Relaxed structures from a DFT study of Pt on Si's site next to interstitial F in Si (Fd-3m)

They can include metastable forms, forms that only their symmetry keeps from distorting, and reference structures, such as a clean host or a free molecule. Many lattices were held, and may come from another functional. Learned potentials proposed many of the starting structures, and made any amorphous part.

A supercell with the defect (1 F, 1 Pt and 215 Si atoms, net moment 1 μB), relaxed in r2SCAN:
217
Lattice="16.3327 0 0 0 0 16.3327 0 -16.3327 0" pbc="T T T"
Si 6.123 -15.654 0.684
Si 11.553 -15.654 0.691
Si 0.664 -15.644 0.656
Si 3.402 -12.924 0.674
Si 8.84 -12.943 0.695
Si 14.279 -12.928 0.68
Si 0.677 -10.205 0.678
Si 6.122 -10.226 0.698
Si 11.564 -10.213 0.687
Si 3.403 -7.483 0.674
Si 8.847 -7.499 0.692
Si 14.291 -7.488 0.683
Si 0.686 -4.763 0.675
Si 6.122 -4.764 0.684
Si 11.572 -4.771 0.689
Si 3.402 -2.04 0.677
Si 8.843 -2.043 0.69
Si 14.298 -2.04 0.674
Si 4.757 -14.287 2.035
Si 15.643 -14.287 2.031
Si 2.039 -11.564 2.036
Si 12.92 -11.573 2.048
Si 4.763 -8.841 2.038
Si 15.649 -8.848 2.043
Si 2.045 -6.124 2.037
Si 7.486 -6.126 2.041
Si 12.928 -6.133 2.049
Si 4.766 -3.395 2.046
Si 10.21 -3.406 2.044
Si 15.643 -3.408 2.027
Si 2.01 -0.678 2.005
Si 12.932 -0.684 2.03
Si 10.19 -14.305 2.065
Si 7.477 -11.592 2.065
Si 10.202 -8.86 2.055
Si 7.479 -0.682 2.052
Si 8.839 -15.676 3.437
Si 3.345 -15.632 3.352
Si 14.279 -15.646 3.392
Si 6.116 -12.96 3.434
Si 0.662 -12.917 3.39
Si 11.557 -12.935 3.41
Si 3.402 -10.202 3.395
Si 8.839 -10.221 3.416
Si 14.279 -10.205 3.402
Si 0.682 -7.485 3.398
Si 6.123 -7.482 3.404
Si 11.561 -7.491 3.409
Si 3.4 -4.76 3.4
Si 8.841 -4.761 3.404
Si 14.293 -4.77 3.401
Si 0.649 -2.033 3.373
Si 6.116 -2.032 3.419
Si 11.583 -2.047 3.393
Si 2.016 -14.274 4.748
Si 1.984 -3.412 4.719
Si 4.674 -0.666 4.7
Si 15.635 -0.674 4.749
Si 7.461 -14.348 4.821
Si 12.925 -14.291 4.764
Si 4.756 -11.562 4.76
Si 10.189 -11.591 4.78
Si 15.643 -11.558 4.76
Si 12.917 -8.854 4.769
Si 2.045 -8.839 4.76
Si 7.481 -8.846 4.767
Si 4.771 -6.111 4.767
Si 10.204 -6.121 4.765
Si 15.649 -6.134 4.762
Si 7.516 -3.368 4.777
Si 12.935 -3.409 4.76
Si 10.228 -0.706 4.772
Si 3.305 -2.023 6.05
Si 5.933 -15.652 6.126
Si 11.572 -15.656 6.126
Si 0.649 -15.632 6.106
Si 8.839 -12.964 6.149
Si 3.346 -12.879 6.107
Si 14.278 -12.919 6.119
Si 0.664 -10.184 6.117
Si 6.123 -10.212 6.127
Si 11.553 -10.215 6.128
Si 3.409 -7.478 6.122
Si 8.839 -7.479 6.127
Si 14.287 -7.494 6.122
Si 0.67 -4.769 6.122
Si 11.586 -4.782 6.124
Si 6.138 -4.728 6.114
Si 14.289 -2.043 6.12
Si 8.879 -2.034 6.165
Pt 7.5 -0.525 7.324
Si 4.681 -3.368 7.383
Si 10.226 -14.304 7.509
Si 15.634 -14.276 7.482
Si 4.675 -14.226 7.473
Si 7.48 -11.579 7.487
Si 12.929 -11.559 7.489
Si 2.009 -11.534 7.484
Si 4.764 -8.845 7.483
Si 10.199 -8.848 7.488
Si 15.651 -8.833 7.487
Si 2.052 -6.114 7.482
Si 7.477 -6.114 7.492
Si 12.94 -6.137 7.487
Si 10.247 -3.409 7.479
Si 15.647 -3.404 7.482
Si 1.997 -0.66 7.466
Si 12.935 -0.681 7.485
Si 5.778 -1.545 8.357
Si 8.878 -15.7 8.835
Si 3.298 -15.57 8.828
Si 14.288 -15.649 8.847
Si 0.646 -12.899 8.841
Si 6.12 -12.948 8.84
Si 3.403 -10.206 8.845
Si 8.844 -10.217 8.848
Si 14.294 -10.202 8.843
Si 0.69 -7.479 8.841
Si 6.129 -7.49 8.847
Si 11.596 -7.519 8.846
Si 8.946 -4.842 8.835
Si 14.296 -4.772 8.848
Si 3.409 -4.732 8.836
Si 0.666 -2.034 8.841
Si 11.58 -12.925 8.85
Si 11.591 -2.052 8.854
F 6.874 -2.567 9.431
Si 7.518 -14.31 10.172
Si 12.932 -14.29 10.214
Si 1.981 -14.243 10.22
Si 4.768 -11.575 10.201
Si 10.21 -11.574 10.209
Si 15.638 -11.554 10.213
Si 7.488 -8.854 10.21
Si 12.943 -8.863 10.216
Si 2.048 -8.841 10.205
Si 10.262 -6.182 10.234
Si 4.775 -6.112 10.191
Si 15.661 -6.128 10.206
Si 2.034 -3.391 10.196
Si 12.944 -3.412 10.214
Si 10.247 -0.679 10.213
Si 15.646 -0.676 10.21
Si 4.669 -0.57 10.172
Si 7.775 -3.632 10.44
Si 6.139 -15.646 11.531
Si 3.408 -2.032 11.536
Si 11.584 -15.655 11.586
Si 0.668 -15.65 11.576
Si 3.402 -12.929 11.566
Si 8.842 -12.935 11.565
Si 14.291 -12.931 11.575
Si 0.686 -10.205 11.567
Si 6.123 -10.213 11.569
Si 11.572 -10.22 11.574
Si 3.41 -7.474 11.561
Si 8.858 -7.512 11.581
Si 14.302 -7.493 11.569
Si 0.684 -4.761 11.564
Si 6.138 -4.816 11.618
Si 11.595 -4.78 11.583
Si 14.295 -2.045 11.575
Si 8.956 -2.036 11.654
Si 4.775 -14.298 12.915
Si 10.205 -14.293 12.927
Si 15.646 -14.291 12.941
Si 2.045 -11.567 12.929
Si 7.487 -11.571 12.93
Si 12.928 -11.577 12.938
Si 10.215 -8.866 12.944
Si 15.659 -8.851 12.932
Si 4.766 -8.844 12.924
Si 2.046 -6.121 12.923
Si 12.948 -6.14 12.941
Si 4.777 -3.386 12.915
Si 15.659 -3.404 12.93
Si 2.052 -0.679 12.918
Si 7.481 -0.69 12.918
Si 12.939 -0.685 12.941
Si 7.509 -6.167 12.97
Si 10.269 -3.432 12.993
Si 3.41 -15.652 14.282
Si 8.841 -15.655 14.285
Si 14.284 -15.65 14.299
Si 0.682 -12.927 14.29
Si 6.125 -12.933 14.287
Si 11.561 -12.936 14.298
Si 3.403 -10.204 14.288
Si 8.847 -10.221 14.303
Si 14.292 -10.212 14.292
Si 0.685 -7.485 14.288
Si 6.125 -7.511 14.315
Si 11.574 -7.496 14.297
Si 3.41 -4.757 14.275
Si 8.858 -4.779 14.317
Si 14.302 -4.768 14.295
Si 0.689 -2.039 14.282
Si 6.13 -2.043 14.294
Si 11.599 -2.043 14.329
Si 2.046 -14.289 15.643
Si 4.764 -11.567 15.646
Si 2.042 -8.845 15.65
Si 4.765 -6.12 15.647
Si 2.049 -3.401 15.643
Si 4.765 -0.679 15.65
Si 15.651 -0.683 15.637
Si 7.483 -14.295 15.653
Si 12.917 -14.295 15.661
Si 10.202 -11.581 15.666
Si 15.65 -11.571 15.653
Si 7.488 -8.869 15.672
Si 12.932 -8.855 15.659
Si 10.217 -6.143 15.669
Si 15.658 -6.129 15.654
Si 7.488 -3.406 15.658
Si 12.947 -3.414 15.669
Si 10.2 -0.683 15.656

A supercell with the defect (1 F, 1 Pt and 63 Si atoms, net moment 1 μB), relaxed in r2SCAN:
65
Lattice="10.8884 0 0 0 0 10.8885 0 -10.8885 0" pbc="T T T"
Si 6.143 -10.207 0.636
Si 0.666 -10.21 0.692
Si 3.419 -7.483 0.684
Si 8.852 -7.504 0.688
Si 0.705 -4.77 0.685
Si 6.123 -4.828 0.744
Si 3.405 -2.04 0.661
Si 8.934 -2.031 0.751
Si 4.792 -8.853 2.026
Si 2.057 -6.132 2.047
Si 4.773 -3.39 2.035
Si 2.051 -0.692 2.013
Si 7.474 -0.688 2.032
Si 10.194 -8.86 2.061
Si 7.5 -6.174 2.09
Si 10.256 -3.426 2.08
Si 3.383 -10.188 3.363
Si 8.834 -10.23 3.417
Si 0.669 -7.483 3.403
Si 6.134 -7.532 3.447
Si 3.419 -4.768 3.398
Si 8.85 -4.772 3.421
Si 0.711 -2.035 3.385
Si 6.122 -2.038 3.41
Si 2.042 -8.83 4.749
Si 2.011 -3.427 4.732
Si 4.704 -0.679 4.722
Si 10.242 -0.688 4.736
Si 7.476 -8.912 4.827
Si 4.791 -6.11 4.768
Si 10.193 -6.142 4.78
Si 7.517 -3.365 4.769
Si 0.667 -10.185 6.101
Si 5.996 -10.233 6.147
Si 8.832 -7.501 6.146
Si 3.384 -7.444 6.107
Si 0.665 -4.771 6.129
Si 6.142 -4.72 6.122
Si 3.317 -2.034 6.066
Si 8.883 -1.98 6.104
Si 4.665 -3.391 7.405
Pt 7.502 -0.58 7.386
Si 4.706 -8.807 7.484
Si 10.241 -8.821 7.492
Si 2.05 -6.094 7.498
Si 7.471 -6.116 7.492
Si 10.209 -3.377 7.47
Si 2.006 -0.659 7.464
Si 5.726 -1.578 8.383
Si 8.886 -10.19 8.787
Si 3.315 -10.148 8.838
Si 0.709 -7.467 8.838
Si 6.123 -7.495 8.844
Si 8.928 -4.832 8.833
Si 3.405 -4.745 8.847
Si 0.679 -2.036 8.842
F 6.853 -2.6 9.424
Si 7.519 -8.855 10.171
Si 2.009 -8.814 10.231
Si 10.253 -6.161 10.227
Si 4.773 -6.121 10.195
Si 2.04 -3.394 10.2
Si 10.212 -0.664 10.186
Si 4.662 -0.598 10.195
Si 7.756 -3.643 10.449

A supercell with the defect (1 F, 1 Pt and 63 Si atoms, net moment 1 μB), relaxed in HSE06:
65
Lattice="10.8884 0 0 0 0 10.8885 0 -10.8885 0" pbc="T T T"
Si 6.145 -10.203 0.635
Si 0.668 -10.21 0.694
Si 3.42 -7.482 0.684
Si 8.853 -7.504 0.689
Si 0.705 -4.769 0.685
Si 3.408 -2.04 0.66
Si 8.93 -2.026 0.745
Si 6.127 -4.834 0.752
Si 4.794 -8.85 2.026
Si 2.058 -6.131 2.047
Si 4.776 -3.39 2.037
Si 2.054 -0.69 2.012
Si 7.474 -0.685 2.032
Si 10.195 -8.86 2.062
Si 7.503 -6.178 2.097
Si 10.252 -3.424 2.074
Si 3.385 -10.188 3.361
Si 8.833 -10.23 3.42
Si 0.671 -7.483 3.403
Si 3.42 -4.769 3.397
Si 8.852 -4.771 3.422
Si 0.709 -2.036 3.38
Si 6.124 -2.038 3.412
Si 6.136 -7.537 3.454
Si 2.046 -8.83 4.748
Si 2.006 -3.43 4.727
Si 4.701 -0.681 4.72
Si 10.245 -0.689 4.735
Si 7.474 -8.921 4.837
Si 4.794 -6.109 4.768
Si 10.194 -6.142 4.78
Si 7.521 -3.362 4.771
Si 0.669 -10.185 6.1
Si 8.831 -7.502 6.147
Si 3.385 -7.444 6.107
Si 0.667 -4.774 6.13
Si 6.143 -4.718 6.121
Si 3.309 -2.033 6.059
Si 8.89 -1.982 6.109
Si 5.981 -10.241 6.155
Si 4.658 -3.388 7.395
Pt 7.5 -0.578 7.387
Si 4.704 -8.804 7.487
Si 10.244 -8.818 7.49
Si 2.053 -6.094 7.497
Si 7.472 -6.114 7.491
Si 10.215 -3.379 7.471
Si 2.006 -0.658 7.464
Si 5.714 -1.569 8.373
Si 8.896 -10.192 8.788
Si 3.311 -10.143 8.838
Si 0.709 -7.465 8.839
Si 6.127 -7.497 8.844
Si 8.929 -4.83 8.833
Si 3.409 -4.745 8.847
Si 0.683 -2.038 8.843
F 6.808 -2.624 9.423
Si 7.526 -8.856 10.168
Si 2.008 -8.811 10.233
Si 10.252 -6.158 10.229
Si 4.779 -6.121 10.196
Si 2.044 -3.395 10.2
Si 10.219 -0.663 10.186
Si 4.66 -0.588 10.194
Si 7.748 -3.639 10.445

A supercell with the defect (1 F, 1 Pt and 63 Si atoms, net moment 1 μB), relaxed in PBEsol:
65
Lattice="10.8884 0 0 0 0 10.8885 0 -10.8885 0" pbc="T T T"
Si 6.147 -10.208 0.634
Si 0.663 -10.209 0.69
Si 3.425 -7.485 0.688
Si 8.854 -7.504 0.69
Si 0.706 -4.77 0.686
Si 3.406 -2.043 0.662
Si 8.933 -2.025 0.749
Si 6.122 -4.835 0.752
Si 4.8 -8.854 2.027
Si 2.059 -6.134 2.048
Si 4.773 -3.392 2.038
Si 2.052 -0.694 2.006
Si 7.473 -0.687 2.034
Si 10.194 -8.86 2.064
Si 7.498 -6.178 2.096
Si 10.254 -3.427 2.078
Si 3.38 -10.185 3.357
Si 8.835 -10.233 3.418
Si 0.67 -7.482 3.404
Si 3.424 -4.774 3.4
Si 8.851 -4.772 3.422
Si 0.716 -2.038 3.38
Si 6.122 -2.039 3.413
Si 6.141 -7.541 3.456
Si 2.043 -8.829 4.748
Si 2.01 -3.434 4.729
Si 4.699 -0.68 4.718
Si 10.249 -0.69 4.732
Si 7.482 -8.922 4.837
Si 4.8 -6.112 4.77
Si 10.192 -6.143 4.782
Si 7.52 -3.363 4.772
Si 0.667 -10.183 6.1
Si 5.987 -10.23 6.141
Si 3.382 -7.44 6.104
Si 0.661 -4.768 6.131
Si 6.144 -4.716 6.124
Si 3.311 -2.033 6.064
Si 8.878 -1.964 6.101
Si 8.832 -7.5 6.151
Si 4.659 -3.393 7.403
Pt 7.504 -0.568 7.378
Si 4.704 -8.804 7.486
Si 10.247 -8.815 7.492
Si 2.051 -6.088 7.5
Si 7.47 -6.115 7.493
Si 10.203 -3.368 7.469
Si 2.004 -0.657 7.463
Si 5.712 -1.558 8.363
Si 3.315 -10.15 8.838
Si 8.885 -10.187 8.774
Si 0.716 -7.465 8.84
Si 6.126 -7.499 8.846
Si 8.931 -4.832 8.831
Si 0.679 -2.034 8.842
Si 3.406 -4.745 8.85
F 6.814 -2.626 9.425
Si 7.526 -8.857 10.17
Si 2.012 -8.814 10.235
Si 10.255 -6.161 10.23
Si 4.776 -6.123 10.196
Si 2.039 -3.394 10.201
Si 10.209 -0.66 10.18
Si 4.662 -0.598 10.199
Si 7.76 -3.652 10.458

A supercell with the defect (1 F, 1 Pt and 63 Si atoms, net moment 1 μB), relaxed in RPBE:
65
Lattice="10.8884 0 0 0 0 10.8885 0 -10.8885 0" pbc="T T T"
Si 6.146 -10.206 0.634
Si 0.668 -10.211 0.693
Si 3.424 -7.483 0.685
Si 8.854 -7.504 0.691
Si 0.707 -4.77 0.686
Si 3.409 -2.043 0.66
Si 6.127 -4.84 0.757
Si 8.936 -2.027 0.75
Si 4.798 -8.853 2.026
Si 2.059 -6.133 2.048
Si 4.777 -3.392 2.037
Si 2.055 -0.695 2.008
Si 7.473 -0.687 2.031
Si 10.195 -8.861 2.063
Si 7.502 -6.182 2.1
Si 10.255 -3.428 2.079
Si 3.381 -10.185 3.357
Si 8.833 -10.231 3.418
Si 0.671 -7.482 3.403
Si 3.423 -4.77 3.397
Si 8.853 -4.774 3.422
Si 0.714 -2.036 3.379
Si 6.124 -2.038 3.411
Si 6.138 -7.539 3.455
Si 2.044 -8.83 4.748
Si 2.007 -3.433 4.727
Si 4.699 -0.68 4.716
Si 10.247 -0.688 4.732
Si 7.477 -8.919 4.833
Si 4.797 -6.11 4.768
Si 10.194 -6.144 4.782
Si 7.521 -3.365 4.77
Si 0.668 -10.184 6.1
Si 5.98 -10.226 6.139
Si 8.83 -7.501 6.148
Si 3.383 -7.44 6.104
Si 0.666 -4.772 6.131
Si 6.144 -4.717 6.122
Si 3.309 -2.033 6.06
Si 8.891 -1.982 6.098
Si 4.656 -3.393 7.396
Pt 7.509 -0.57 7.379
Si 4.702 -8.8 7.486
Si 10.246 -8.816 7.491
Si 2.054 -6.091 7.5
Si 7.471 -6.115 7.492
Si 10.21 -3.376 7.47
Si 2.005 -0.658 7.463
Si 5.688 -1.543 8.35
Si 8.897 -10.184 8.79
Si 3.309 -10.142 8.837
Si 0.712 -7.464 8.839
Si 6.127 -7.498 8.845
Si 8.932 -4.833 8.831
Si 3.409 -4.745 8.85
Si 0.682 -2.037 8.843
F 6.796 -2.63 9.44
Si 7.526 -8.855 10.172
Si 2.007 -8.811 10.236
Si 10.254 -6.16 10.23
Si 4.779 -6.122 10.197
Si 2.042 -3.395 10.201
Si 10.215 -0.663 10.187
Si 4.655 -0.588 10.198
Si 7.762 -3.655 10.461
